Relaxed point defects in GeGaMgN3 (Cm)

Each is one defect in a periodic cell, named by the atoms that it adds and removes. Nearby atoms may have rearranged, and its site needn't be the most stable one. Unless it was free, the lattice is the bulk crystal's, which may come from another functional.

C in place of one N atom (CGa12Ge12Mg12N35, charge +1), loosely relaxed in r2SCAN:
72
Lattice="0 -9.6632 0 -8.3713 -4.8316 -0.0204 -0.0072 0 -10.3503" pbc="T T T"
Ge -6.515 -4.824 -10.353
Ga -6.511 -11.267 -10.347
Ge -3.717 -9.652 -10.344
Ga -6.503 -8.034 -10.335
Ga -0.927 -8.035 -10.326
Ga -3.709 -6.434 -10.336
Ge -0.931 -4.831 -10.343
Ga -3.706 -3.214 -10.333
Ga -0.921 -1.604 -10.327
N -3.611 -9.661 -8.477
N -6.397 -4.825 -8.502
N -0.815 -4.838 -8.494
N -6.599 -11.174 -8.422
N -6.58 -8.15 -8.43
N -1.007 -8.146 -8.426
N -3.788 -6.338 -8.436
N -3.778 -3.332 -8.41
N -1.004 -1.509 -8.422
Mg -4.669 -11.285 -7.929
Ge -1.853 -9.657 -7.859
Ge -7.45 -9.65 -7.868
Ge -4.656 -4.843 -7.863
Mg -7.468 -12.89 -7.825
Mg -4.663 -8.035 -7.821
Mg -7.454 -6.436 -7.827
Mg -1.874 -6.439 -7.811
Mg -1.853 -3.221 -7.815
N -7.51 -9.652 -5.921
N -1.902 -9.642 -5.913
N -4.713 -4.845 -5.918
N -7.432 -12.948 -5.753
N -4.608 -8.066 -5.743
N -7.404 -6.386 -5.75
N -1.823 -6.384 -5.731
N -1.794 -3.282 -5.742
C -4.63 -11.241 -5.572
Ga -6.576 -11.283 -5.187
Ge -3.684 -9.59 -5.174
Ga -6.5 -8.038 -5.167
Ga -0.927 -8.045 -5.152
Ga -3.707 -6.429 -5.159
Ge -6.515 -4.828 -5.183
Ge -0.922 -4.832 -5.164
Ga -3.665 -3.275 -5.202
Ga -0.919 -1.607 -5.157
N -6.584 -11.168 -3.259
N -3.597 -9.648 -3.31
N -6.569 -8.147 -3.26
N -6.4 -4.822 -3.329
N -0.809 -4.834 -3.309
N -3.784 -3.318 -3.271
N -1.007 -8.147 -3.242
N -3.785 -6.324 -3.249
N -0.994 -1.509 -3.25
Mg -7.458 -12.885 -2.652
Ge -1.843 -9.666 -2.677
Ge -7.439 -9.642 -2.693
Mg -7.448 -6.438 -2.655
Ge -4.666 -4.831 -2.689
Mg -4.657 -11.261 -2.639
Mg -4.661 -8.032 -2.637
Mg -1.87 -6.434 -2.632
Mg -1.852 -3.211 -2.644
N -7.493 -9.651 -0.744
N -1.917 -9.656 -0.731
N -4.708 -4.813 -0.741
N -7.399 -12.923 -0.573
N -4.609 -11.217 -0.55
N -4.604 -8.097 -0.559
N -7.399 -6.381 -0.577
N -1.819 -6.383 -0.564
N -1.818 -3.267 -0.563

C in place of one N atom (CGa12Ge12Mg12N35, atomic moments summing to 0.6 μB), relaxed in r2SCAN:
72
Lattice="0 -9.6632 0 -8.3713 -4.8316 -0.0204 -0.0072 0 -10.3503" pbc="T T T"
Ga -6.515 -11.273 -10.352
Ge -6.517 -4.829 -10.352
Ge -3.726 -9.661 -10.346
Ga -6.508 -8.044 -10.336
Ga -0.928 -8.041 -10.328
Ga -3.718 -6.44 -10.337
Ge -0.935 -4.829 -10.341
Ga -3.716 -3.218 -10.341
Ga -0.929 -1.61 -10.324
N -3.613 -9.67 -8.485
N -6.404 -4.835 -8.499
N -0.824 -4.835 -8.49
N -6.6 -11.178 -8.44
N -6.585 -8.155 -8.43
N -1.01 -8.151 -8.425
N -3.794 -6.346 -8.434
N -3.79 -3.334 -8.43
N -1.007 -1.511 -8.418
Mg -4.679 -11.29 -7.887
Ge -7.452 -9.662 -7.873
Ge -1.861 -9.66 -7.853
Ge -4.658 -4.842 -7.866
Mg -7.466 -12.887 -7.825
Mg -4.666 -8.047 -7.815
Mg -7.46 -6.444 -7.822
Mg -1.879 -6.442 -7.81
Mg -1.872 -3.221 -7.81
N -7.516 -9.649 -5.926
N -1.902 -9.639 -5.907
N -4.716 -4.847 -5.921
N -7.427 -12.949 -5.753
N -4.61 -8.067 -5.741
N -7.409 -6.389 -5.746
N -1.825 -6.384 -5.732
N -1.804 -3.281 -5.738
C -4.625 -11.233 -5.649
Ga -6.549 -11.277 -5.182
Ge -3.7 -9.613 -5.172
Ga -6.5 -8.043 -5.165
Ga -3.713 -6.431 -5.156
Ge -6.514 -4.83 -5.181
Ge -0.925 -4.829 -5.162
Ga -3.687 -3.25 -5.174
Ga -0.926 -1.61 -5.154
Ga -0.923 -8.042 -5.147
N -6.591 -11.18 -3.258
N -3.604 -9.647 -3.308
N -6.58 -8.154 -3.257
N -6.398 -4.834 -3.327
N -0.816 -4.835 -3.308
N -3.783 -3.326 -3.252
N -1.002 -8.152 -3.238
N -3.791 -6.34 -3.248
N -1.004 -1.508 -3.246
Mg -7.455 -12.888 -2.655
Mg -4.662 -11.27 -2.66
Ge -7.443 -9.663 -2.7
Ge -1.859 -9.661 -2.678
Mg -7.456 -6.443 -2.657
Ge -4.654 -4.832 -2.693
Mg -4.665 -8.042 -2.641
Mg -1.873 -6.44 -2.637
Mg -1.866 -3.218 -2.642
N -7.501 -9.655 -0.748
N -1.921 -9.658 -0.726
N -4.715 -4.825 -0.742
N -7.403 -12.935 -0.577
N -4.615 -11.22 -0.566
N -4.612 -8.102 -0.562
N -7.405 -6.388 -0.574
N -1.824 -6.385 -0.562
N -1.82 -3.27 -0.563

C in place of one N atom (CGa24Ge24Mg24N71, charge -1), relaxed in r2SCAN:
144
Lattice="-5.5773 9.6632 5.1616 -5.5773 -9.6632 5.1616 11.1653 0 5.2023" pbc="T T T"
N -0.991 -1.512 1.932
N 1.976 0.002 1.868
N -0.993 1.511 1.933
Mg -1.868 -3.22 2.53
Mg 0.924 -1.608 2.549
Ge -1.852 -0.001 2.493
Ge 3.725 0.002 2.507
Mg -1.867 3.223 2.536
Mg 0.927 1.618 2.557
N -4.708 -4.828 4.426
N 0.878 -4.833 4.441
N -1.922 -0.005 4.444
N -4.702 4.835 4.441
N 0.854 4.841 4.448
N 3.663 -0.031 4.455
N 9.254 -0.003 4.472
N -4.613 -8.109 4.593
N -1.818 -6.388 4.598
N -1.822 -3.271 4.604
N 3.761 -3.279 4.628
N -4.611 -1.559 4.608
N 0.966 -1.564 4.624
N 6.556 -1.56 4.637
N 0.94 1.54 4.629
N 6.576 1.544 4.645
N -4.605 1.558 4.611
N -1.823 3.273 4.615
C 3.754 3.258 4.619
N -1.827 6.395 4.615
N -4.609 8.105 4.609
Ga -3.713 -6.446 5.173
Ge -0.92 -4.827 5.175
Ga -3.706 -3.219 5.197
Ga 1.873 -3.217 5.21
Ga -0.919 -1.615 5.205
Ga 4.662 -1.615 5.215
Ge -3.715 -0.002 5.18
Ge 1.867 0.002 5.19
Ge 7.455 -0.001 5.212
Ga -0.923 1.611 5.206
Ga 4.656 1.642 5.215
Ga -3.708 3.22 5.193
Ga 1.902 3.207 5.205
Ge -0.925 4.836 5.183
Ga -3.708 6.447 5.196
N -6.389 -4.828 7.024
N -0.806 -4.823 7.016
N -3.605 -0.005 7.033
N 1.984 -0.006 7.047
N -6.391 4.831 7.016
N -0.822 4.838 7.038
N -0.989 -8.167 7.072
N -3.799 -6.345 7.065
N 1.792 -6.343 7.115
N 4.768 -4.835 7.054
N -3.779 -3.324 7.101
N 1.797 -3.323 7.112
N 7.379 -3.32 7.126
N -6.567 -1.509 7.094
N -0.997 -1.516 7.11
N 4.589 -1.526 7.121
N 7.569 -0.007 7.067
N -6.574 1.512 7.079
N -1.003 1.508 7.113
N 4.611 1.483 7.146
N -3.783 3.322 7.099
N 1.764 3.313 7.137
N 7.381 3.329 7.131
N 4.787 4.871 7.076
N -3.785 6.345 7.101
N 1.792 6.341 7.116
N -0.995 8.151 7.106
Ge -7.433 0 7.645
Mg 0.909 -8.045 7.737
Mg -1.869 -6.449 7.682
Mg 3.707 -6.441 7.732
Ge -4.64 -4.839 7.662
Ge 0.93 -4.831 7.683
Ge 6.517 -4.831 7.679
Mg -7.438 -3.218 7.702
Mg -1.862 -3.232 7.735
Mg 3.711 -3.225 7.729
Mg -4.652 -1.618 7.712
Mg 0.925 -1.615 7.72
Mg 6.504 -1.612 7.734
Ge -1.858 -0.004 7.668
Ge 3.734 -0.009 7.68
Mg -4.656 1.612 7.696
Mg 0.92 1.603 7.718
Mg 6.516 1.613 7.732
Mg -7.446 3.221 7.684
Mg -1.864 3.222 7.713
Mg 3.719 3.223 7.657
Ge -4.645 4.832 7.654
Ge 0.928 4.828 7.672
Ge 6.519 4.846 7.686
Mg -1.868 6.447 7.715
Mg 3.714 6.453 7.724
Mg 0.924 8.052 7.719
N 0.902 -4.807 9.629
N -7.496 -0.004 9.594
N -1.915 0.009 9.619
N 3.667 -0.007 9.636
N 0.873 4.837 9.629
N 3.767 -6.389 9.806
N 3.772 -3.269 9.804
N -1.808 -3.236 9.805
N -4.606 -1.554 9.787
N 0.975 -1.552 9.798
N -4.602 1.561 9.77
N 0.972 1.555 9.799
N -1.815 3.274 9.79
N 3.767 3.275 9.776
N 3.764 6.394 9.806
Ge -9.292 0.002 10.338
Ga -6.493 1.609 10.342
Ga 4.666 -8.047 10.392
Ga 1.865 -6.44 10.383
Ge -0.94 -4.849 10.358
Ge 4.66 -4.83 10.375
Ga -3.696 -3.225 10.368
Ga 1.878 -3.216 10.384
Ga -6.493 -1.616 10.365
Ga -0.915 -1.607 10.384
Ga 4.668 -1.616 10.392
Ge -3.712 0.004 10.358
Ge 1.871 -0.001 10.368
Ga -0.916 1.615 10.376
Ga 4.664 1.617 10.368
Ga -3.706 3.217 10.373
Ga 1.881 3.219 10.361
Ge -0.922 4.832 10.363
Ge 4.659 4.828 10.361
Ga 1.875 6.446 10.382
Ga 4.669 8.05 10.39
N -3.6 0.008 12.212
N 1.985 0.001 12.221
N 1.817 -3.309 12.292
N -0.986 -1.496 12.291
N -0.992 1.52 12.282
N 1.801 3.323 12.274
Ge -1.852 0.009 12.844
Mg 0.931 -1.611 12.896
Mg 0.928 1.614 12.883
